Relaxed structures: amorphous Ge30In29Sn29Zn12 oxide

A learned potential made each cell by melting and quenching, and DFT then relaxed it at 0 K.

A cell of the glass, with its volume free (Ge11In10O63Sn11Zn4), relaxed in r2SCAN+rVV10:
99
Lattice="10.8417 0 0 0 10.8417 0 0 0 10.8417" pbc="T T T"
O 4.7 3.107 0.089
O 5.412 7.999 0.123
O 10.382 1.957 0.211
In 8.294 0.546 0.292
O 2.824 5.731 0.386
O 10.71 6.979 0.466
Ge 4.928 9.887 0.683
O 8.26 4.699 0.914
O 7.973 7.704 1.016
O 3.915 0.533 1.111
O 2.387 2.943 1.226
O 7.272 2.265 1.268
O 3.435 8.839 1.325
Ge 4.035 2.234 1.464
O 0.13 4.554 1.529
Zn 1.35 5.995 1.626
Zn 2.025 10.401 1.554
O 0.213 9.245 1.681
Sn 0.479 2.721 2.109
O 8.555 10.382 2.129
Ge 8.097 3.555 2.235
O 5.757 9.803 2.292
O 0.707 0.797 2.58
Sn 7.467 8.729 2.706
O 9.443 2.655 2.934
Ge 10.705 8.272 3.045
O 4.448 2.611 3.107
O 1.223 7.15 3.19
O 5.997 7.402 3.429
O 9.136 7.536 3.367
In 4.207 8.847 3.397
O 2.395 9.962 3.489
Zn 8.995 0.794 3.609
O 7.186 4.233 3.575
O 1.414 2.972 3.961
O 2.758 5.404 4.049
Ge 0.985 10.834 4.18
O 7.278 1.148 4.372
Sn 3.321 3.587 4.427
O 10.691 9.453 4.371
In 6.3 5.799 4.721
O 7.648 9.266 4.713
Zn 6.741 2.858 4.94
Ge 1.884 6.68 4.886
O 3.356 7.774 4.947
O 4.771 10.459 4.954
O 10.463 0.999 5.093
O 5.112 3.946 5.412
In 8.981 7.856 5.496
O 2.001 0.604 5.565
O 0.277 7.127 5.593
Sn 6.7 10.702 5.757
Sn 0.7 2.501 5.896
O 8.069 6.044 6.013
Ge 3.498 10.679 6.125
O 2.626 3.103 6.251
O 10.833 4.259 6.261
O 5.286 6.509 6.425
O 8.235 3.224 6.528
O 6.04 1.587 6.75
O 2.328 6.61 6.829
Ge 3.873 7.55 6.76
O 8.239 0.499 7.115
O 3.261 9.209 7.073
O 6.102 9.366 7.109
Sn 9.241 4.89 7.24
O 9.579 8.678 7.259
In 4.372 2.872 7.397
O 3.738 0.842 7.552
Sn 0.636 7.693 7.561
Ge 7.462 2.159 7.714
O 0.911 9.872 7.713
Sn 9.901 10.582 7.833
O 10.761 1.68 8.022
O 6.223 3.573 8.304
In 5.66 5.654 8.345
O 10.32 6.256 8.305
O 3.774 4.528 8.57
O 4.412 7.433 8.553
In 2.49 10.719 8.945
Sn 5.911 9.026 8.984
O 8.63 4.451 9.11
O 7.15 7.379 9.082
O 7.797 1.792 9.414
O 1.513 7.968 9.388
O 2.265 1.997 9.512
Ge 0.503 2.296 9.615
O 0.819 4.056 9.662
O 4.135 9.75 9.794
O 9.456 10.038 9.781
Sn 2.861 3.974 10.236
In 6.93 3.532 10.384
In 3.327 7.561 10.418
In 10.013 5.227 10.487
O 5.997 5.449 10.475
O 6.469 10.33 10.517
Sn 0.055 8.836 10.6
O 1.299 10.439 10.575
Ge 6.848 6.943 10.82

A cell of the glass, with its volume free (Ge11In10O62Sn10Zn5), relaxed in r2SCAN+rVV10:
98
Lattice="10.7466 0 0 0 10.7466 0 0 0 10.7466" pbc="T T T"
O 6.317 3.47 0.147
Ge 7.451 2.141 0.15
O 2.446 7.157 0.237
O 1.118 4.89 0.452
O 9.088 2.527 0.594
Sn 10.657 0.914 0.721
O 3.938 5.482 0.992
Ge 9.468 6.696 1.015
O 0.832 9.431 1.215
O 6.84 0.909 1.259
In 3.164 1.148 1.29
Ge 7.898 9.978 1.302
O 8.391 5.409 1.469
In 6.1 5.235 1.632
Ge 2.141 5.856 1.607
O 1.268 1.889 1.674
O 8.683 8.167 1.689
O 9.319 0.035 1.9
O 0.231 6.693 1.937
Zn 5.14 8.771 1.929
Zn 8.881 3.734 2.225
O 3.711 10.036 2.274
O 4.359 2.417 2.401
O 6.065 7.2 2.52
O 6.85 9.666 2.693
O 2.127 4.505 2.811
O 2.442 7.212 2.942
O 6.96 3.641 2.97
Sn 0.766 8.453 2.965
In 6.264 1.608 3.167
Sn 7.72 7.931 3.48
O 9.777 2.954 3.627
O 4.856 5.135 3.589
Sn 3.552 3.491 3.916
O 1.756 9.9 4.028
O 9.877 8.439 4.106
Ge 3.587 10.027 4.135
O 4.994 0.38 4.223
In 0.674 3.968 4.271
O 7.804 6.155 4.397
O 2.005 2.25 4.477
In 3.632 6.628 4.641
O 4.496 8.547 4.641
Sn 6.417 4.639 4.796
O 7.114 1.261 5.147
O 5.115 2.997 5.146
O 0.297 5.809 5.13
O 7.64 8.872 5.247
O 10.082 0.428 5.29
In 8.92 2.194 5.398
O 2.89 4.795 5.372
Sn 1.323 0.699 5.614
O 3.265 0.039 5.837
O 7.903 4.025 5.892
In 9.173 5.749 5.999
Sn 9.547 9.274 6.01
Sn 5.265 1.133 6.085
O 5.419 6.286 6.07
O 10.685 3.272 6.227
In 5.935 8.547 6.278
O 2.627 7.41 6.48
Zn 1.64 5.628 6.571
O 0.801 9.603 6.556
O 9.597 7.526 6.991
O 5.664 10.298 7.335
Ge 1.991 8.695 7.446
O 1.368 1.436 7.467
O 8.466 10.043 7.548
O 4.397 1.949 7.69
O 8.978 2.091 7.704
Ge 10.153 3.432 7.895
Ge 5.436 6.063 7.876
O 9.39 4.995 8.032
O 6.011 4.468 8.079
O 6.375 7.576 8.126
O 1.292 5.313 8.399
O 3.089 9.72 8.468
Ge 8.751 0.601 8.601
Zn 10.468 6.685 8.582
Sn 2.81 1.111 8.7
O 3.941 6.327 8.802
O 1.074 8.185 8.887
In 5.028 3.167 9.287
O 7.193 1.203 9.376
O 0.251 2.98 9.381
In 5.559 10.156 9.43
O 2.941 3.103 9.647
Ge 1.528 4.17 9.696
O 9.849 0.129 9.843
Zn 7.462 7.522 9.778
O 9.312 7.07 10.08
O 4.396 1.005 10.168
O 1.847 0.333 10.349
Sn 2.086 9.044 10.427
Ge 4.25 6.807 10.501
O 7.209 9.385 10.501
O 6.022 6.428 10.569
O 4.36 8.702 10.647

A cell of the glass, with its volume free (Ge11In12O66Sn11Zn4), relaxed in r2SCAN+rVV10:
104
Lattice="11.0454 0 0 0 11.0454 0 0 0 11.0454" pbc="T T T"
Sn 3.811 5.288 0.198
O 1.566 8.888 0.22
O 7.141 3.239 0.285
O 5.864 9.013 0.292
In 9.04 10.201 0.469
O 9.071 1.32 0.555
In 9.676 6.028 0.575
O 2.909 3.582 0.809
Ge 1.316 7.271 0.957
O 7.704 6.187 1.111
In 3.896 1.734 1.292
Sn 7.228 1.52 1.363
O 2.756 6.507 1.494
Sn 1.657 10.44 1.555
O 3.758 10.463 1.638
Zn 6.837 4.48 1.743
O 5.069 5.303 1.736
O 10.658 10.15 1.809
O 7.321 10.612 1.756
O 1.996 1.325 1.941
In 1.044 3.342 1.897
O 10.7 4.889 2.205
O 0.06 7.481 2.208
Sn 5.532 9.61 2.2
O 5.554 2.136 2.417
O 5.858 7.735 2.87
Zn 7.777 7.108 3.05
O 8.002 2.373 3.134
O 10.969 2.006 3.214
Ge 5.087 6.015 3.402
O 6.839 5.428 3.591
O 1.46 10.19 3.575
O 2.34 3.11 3.731
O 8.631 8.637 3.717
Sn 10.881 6.157 3.82
Sn 10.469 9.529 3.782
Ge 9.429 1.734 3.926
O 5.734 10.574 3.924
O 9.111 0.024 4.061
In 1.673 1.156 4.143
O 4.768 4.362 4.165
O 3.838 6.858 4.336
In 5.97 1.699 4.393
O 9.064 5.776 4.424
O 0.174 7.891 4.78
Ge 3.534 3.487 4.938
O 0.872 4.986 5.004
In 7.443 9.887 5.06
Ge 7.695 5.073 5.329
O 4.125 1.872 5.434
O 7.005 3.411 5.482
O 9.756 2.254 5.632
O 10.891 10.282 5.786
O 7.01 0.783 5.911
Sn 4.042 8.018 5.909
O 6.726 6.36 6.021
O 5.849 8.819 6.097
O 1.618 1.553 6.159
O 2.99 9.68 6.228
Ge 1.717 5.381 6.446
O 3.178 4.329 6.453
O 2.269 7.049 6.531
In 1.015 8.776 6.563
Sn 8.051 2.248 6.801
O 8.245 8.695 6.784
O 8.704 4.519 6.902
Sn 10.945 0.911 6.954
In 3.249 0.571 7.25
Ge 6.753 7.669 7.259
O 9.074 0.586 7.512
O 4.781 7.112 7.631
O 10.268 6.777 7.852
O 1.244 4.822 8.034
O 1.3 10.874 8.083
Ge 9.043 5.635 8.235
O 5.023 0.735 8.379
In 8.617 9.837 8.442
Zn 2.969 3.996 8.508
O 7.512 6.502 8.642
O 1.28 8.388 8.62
O 10.827 2.07 8.678
O 7.604 2.693 8.671
O 6.562 8.709 8.837
O 2.635 2.127 8.961
Zn 0.815 6.512 8.969
Ge 4.086 7.528 9.216
O 3.868 9.269 9.37
In 5.759 2.526 9.542
O 4.517 4.135 9.649
Ge 0.974 9.832 9.559
O 2.836 6.375 9.7
O 10.278 10.067 9.71
Ge 1.137 1.882 9.822
O 9.331 4.826 9.816
Sn 5.583 10.357 9.764
O 7.546 10.859 9.904
In 9.235 2.732 10.104
O 5.196 6.682 10.368
O 1.463 0.237 10.614
Sn 7.019 7.463 10.567
O 0.468 6.295 10.838
O 8.854 8.13 10.876
O 5.408 1.04 11.025
O 0.32 2.896 11.001

A cell of the glass, with its volume free (Ge11In10O62Sn10Zn5), relaxed in r2SCAN+rVV10:
98
Lattice="10.8536 0 0 0 10.8536 0 0 0 10.8536" pbc="T T T"
O 5.677 2.219 0.188
O -0.001 6.774 0.232
O 2.672 5.355 0.284
O 1.991 2.904 0.428
Sn 3.981 3.789 0.428
O 7.845 4.031 0.38
In 3.937 7.001 0.594
O 6.008 7.891 0.561
Ge 1.472 1.247 0.739
Ge 7.338 2.407 0.697
In 0.8 4.635 0.696
Ge 5.932 9.61 0.908
O 5.152 5.286 1.111
Sn 9.336 0.034 1.337
O 2.573 0.186 1.464
In 7.043 6.042 1.509
O 10.757 1.413 1.555
O 7.272 10.466 1.714
Ge 10.096 6.712 1.804
O 10.074 4.944 2.106
O 3.943 2.813 2.187
O 8.599 7.463 2.3
O 4.893 9.777 2.319
O 7.703 2.05 2.378
Zn 3.903 0.712 2.622
O 3.465 7.705 2.667
O 1.85 4.667 3.015
O 0.434 7.051 3.048
O 0.57 9.799 3.03
O 7.157 4.85 3.317
O 6.156 7.175 3.262
O 9.054 10.729 3.321
Ge 3.119 3.607 3.508
Sn 6.996 0.363 3.668
Sn 1.852 8.392 3.655
Ge 4.885 8.435 3.746
In 8.52 3.376 3.857
O 5.167 1.107 3.995
In 8.074 7.962 4.324
Sn 0.493 5.355 4.407
O 6.463 9.401 4.445
Ge 10.457 10.378 4.402
O 2.53 2.295 4.558
O 10.422 3.558 4.583
O 4.437 4.161 4.556
O 3.504 9.49 4.599
Sn 5.868 5.603 4.724
O 7.816 1.627 4.969
O 1.796 6.859 5.006
O 9.603 6.23 5.057
O 4.521 7.089 5.087
O 9.452 9.178 5.337
O 1.167 9.329 5.546
O 10.742 0.74 5.585
In 4.323 2.035 5.635
Zn 0.814 2.449 5.645
O 7.706 4.142 5.818
O 7.206 6.729 5.888
O 1.476 4.623 6.147
Ge 8.529 5.615 6.339
Ge 2.734 9.736 6.285
Sn 3.044 6.301 6.416
O 3.224 0.543 6.772
O 4.674 5.252 6.837
In 7.423 2.248 6.876
O 5.383 2.655 7.198
O 3.226 8.284 7.222
In 10.415 9.592 7.169
O 0.99 2.153 7.745
O 9.526 5.558 7.79
Zn 0.61 4.953 7.923
O 6.769 0.618 7.979
O 1.609 10.053 8.001
O 9.536 0.285 8.198
O 2.124 6.138 8.247
Ge 2.075 0.873 8.409
O 8.656 2.957 8.397
O 6.923 4.996 8.352
O 0.041 8.022 8.442
Ge 5.181 5.08 8.512
O 8.037 8.396 8.571
Sn 1.968 8.055 8.922
In 5.242 1.454 9.053
Sn 10.211 1.946 9.083
O 4.389 3.737 9.327
O 4.902 6.614 9.323
In 7.874 10.322 9.261
Zn 6.631 7.455 9.408
O 3.329 1.124 9.536
Sn 8.575 4.731 9.468
O 10.593 3.989 9.725
Zn 9.541 7.807 9.855
O 0.804 0.812 9.957
O 5.889 10.355 10.201
O 8.169 6.422 10.489
O 2.831 8.496 10.557
O 8.539 1.345 10.682
O 9.292 9.543 10.803

A cell of the glass, with its volume free (Ge11In10O63Sn11Zn4), relaxed in r2SCAN+rVV10:
99
Lattice="10.7438 0 0 0 10.7438 0 0 0 10.7438" pbc="T T T"
O 5.775 3.297 0.151
O 1.185 7.763 0.211
O 8.348 9.725 0.241
O 8.648 1.643 0.366
O 3.6 1.147 0.849
O 5.218 7.019 0.849
In 10.272 8.886 0.815
O 9.237 7.126 0.93
In 9.228 4.93 1.021
O 3.356 9.17 1.007
O 1.203 2.556 1.098
Ge 7.521 0.308 1.196
Ge 5.175 1.918 1.219
O 0.494 5.189 1.204
O 7.282 5.444 1.27
Sn 7.305 7.515 1.266
O 0.561 10.584 1.335
In 5.281 4.901 1.414
O 3.06 5.694 1.459
Sn 10.322 1.554 1.765
O 6.531 9.48 1.831
Sn 3.569 7.546 2.109
O 6.482 1.351 2.278
In 2.509 10.616 2.317
O 4.444 3.158 2.371
O 9.483 3.255 2.422
O 8.843 0.378 2.577
In 1.604 4.358 2.694
O 7.609 7.463 3.229
O 2.061 8.411 3.167
O 10.043 8.802 3.426
Ge 5.687 9.496 3.397
O 1.203 1.073 3.516
O 5.811 5.172 3.487
O 4.892 7.927 3.519
O 4.34 10.645 3.506
Zn 8.183 2.944 3.843
O 3.153 4.796 4.011
Ge 0.62 7.84 3.99
Ge 7.213 6.043 4.123
O 0.656 6.097 4.099
Sn 4.758 3.671 4.395
O 8.506 4.875 4.352
O 0.782 3.579 4.533
In 9.023 10.326 4.507
O 6.445 2.659 4.713
O 6.915 9.763 4.675
Ge 1.633 2.09 4.903
O 3.414 2.178 5.04
Zn 10.171 5.029 5.292
Zn 4.094 0.402 5.429
O 8.909 1.631 5.373
Zn 2.282 5.292 5.61
O 6.709 6.725 5.638
O 0.864 8.377 5.674
O 3.647 9.484 6.211
O 5.041 4.486 6.349
O 1.181 1.294 6.368
In 7.021 1.922 6.536
O 3.071 6.7 6.486
O 9.78 10.201 6.544
O 5.596 0.379 6.644
Ge 2.501 8.285 6.56
In 6.423 9.044 6.611
O 10.011 6.33 6.945
Sn 10.132 1.453 7.139
O 10.242 3.781 7.125
O 2.319 3.988 7.083
Ge 6.125 5.77 7.067
O 7.664 4.848 7.34
Sn 10.25 8.354 7.35
O 5.521 7.443 7.547
O 8.211 8.188 7.504
O 1.491 8.516 8.032
O 8.473 1.746 8.14
Ge 9.267 5.054 8.074
In 4.196 3.725 8.237
O 6.053 2.542 8.305
Ge 1.069 3.866 8.288
O 6.967 10.127 8.479
In 5.127 0.392 8.788
O 3.584 1.8 8.814
O 5.422 5.35 8.833
O 0.553 2.267 8.882
O 0.283 5.307 9.063
Ge 8.078 9.005 9.214
O 4.343 9.218 9.226
O 9.868 8.847 9.283
Sn 5.094 7.291 9.483
O 3.125 6.927 9.584
Sn 7.463 2.613 9.745
O 2.419 4.023 9.72
O 8.717 4.284 9.701
O 1.624 10.695 9.667
Sn 2.436 8.952 9.86
O 7.06 7.697 9.961
Sn 2.136 1.766 10.204
Sn 1.714 5.839 10.523
O 6.221 0.871 10.611

A cell of the glass, with its volume free (Ge11In12O66Sn11Zn4), relaxed in r2SCAN+rVV10:
104
Lattice="11.169 0 0 0 11.169 0 0 0 11.169" pbc="T T T"
O 0.356 4.893 0.035
O 9.896 7.088 0.339
O 0.408 10.656 0.321
O 4.485 9.552 0.394
O 1.266 2.319 0.609
Ge 3.763 5.443 0.592
O 4.34 7.091 0.839
O 7.396 8.716 0.755
O 1.536 8.456 0.935
In 9.523 0.146 1.029
O 5.666 0.556 1.337
O 7.47 2.797 1.666
O 9.821 4.151 1.84
Ge 7.983 4.511 1.806
O 2.722 4.821 1.805
O 7.337 6.179 1.903
Sn 8.82 7.694 1.922
In 5.805 8.07 1.933
O 10.246 9.286 1.871
Ge 0.936 10.04 2.037
O 2.474 11.054 1.968
In 0.518 5.307 2.223
O 0 0.559 2.536
Sn 1.607 1.949 2.522
O 8.364 0.231 2.742
Sn 4.317 0.231 2.761
O 3.579 2.105 2.919
O 9.936 6.494 3.213
O 7.666 8.497 3.321
O 5.255 9.679 3.254
O 0.957 3.605 3.43
Sn 7.991 2.171 3.478
O 7.865 4.26 3.687
O 1.599 6.41 3.665
Zn 3.131 5.337 3.813
O 5.274 7.075 3.766
O 0.91 9.64 3.81
O 4.695 4.37 3.956
Sn 7.186 10.306 4.029
O 6.403 1.151 4.183
In 10.644 0.004 4.546
O 9.568 1.864 4.632
In 6.324 5.378 4.637
O 4.034 0.366 4.8
O 1.24 1.199 4.768
In 4.809 2.514 4.835
Zn 10.972 3.149 4.879
Ge 9.518 6.289 4.913
In 1.358 7.987 4.92
Ge 5.179 8.307 5.048
O 8.848 10.266 5.222
O 7.871 6.547 5.469
O 3.458 8.379 5.45
O 10.016 4.754 5.605
O 10.546 7.49 5.707
O 6.312 9.485 5.651
Ge 2.634 0.798 5.763
O 6.307 3.554 5.937
O 3.233 2.401 6.297
O 2.963 5.513 6.259
O 5.44 7.063 6.452
O 10.875 10.2 6.697
O 0.177 3.129 6.841
Ge 9.097 10.07 6.966
O 2.606 10.777 6.973
O 1.588 8.096 7.097
In 2.096 3.892 7.189
Sn 3.486 7.185 7.186
Ge 9.943 4.166 7.451
In 7.342 6.86 7.514
O 8.556 3.021 7.551
Ge 6.78 3.403 7.629
In 10.904 7.124 7.755
O 8.533 0.233 7.886
O 8.557 8.648 7.876
O 9.357 5.783 7.974
Sn 1.215 9.995 8.097
O 6.606 5.033 8.261
O 1.007 5.526 8.326
O 5.837 2.374 8.607
In 9.868 1.427 8.799
O 0.616 0.629 8.86
O 4.005 7.741 8.966
O 10.509 3.496 9.142
O 0.134 8.555 9.147
O 2.55 3.567 9.286
O 6.908 7.328 9.511
O 2.411 9.937 9.728
Zn 4.499 2.932 9.829
O 6.367 10.678 9.782
Ge 1.498 4.874 9.882
Sn 7.566 9.121 9.951
Zn 6.648 5.473 10.184
O 3.945 1.12 10.407
O 2.581 6.127 10.543
O 9.278 9.994 10.462
In 1.871 0.771 10.553
Sn 3.163 8.322 10.696
O 9.485 1.723 10.865
O 4.999 4.534 10.925
Ge 5.144 11.097 10.95
Sn 9.901 3.666 11.044
Sn 10.863 8.749 11.047
O 8.14 4.623 11.08
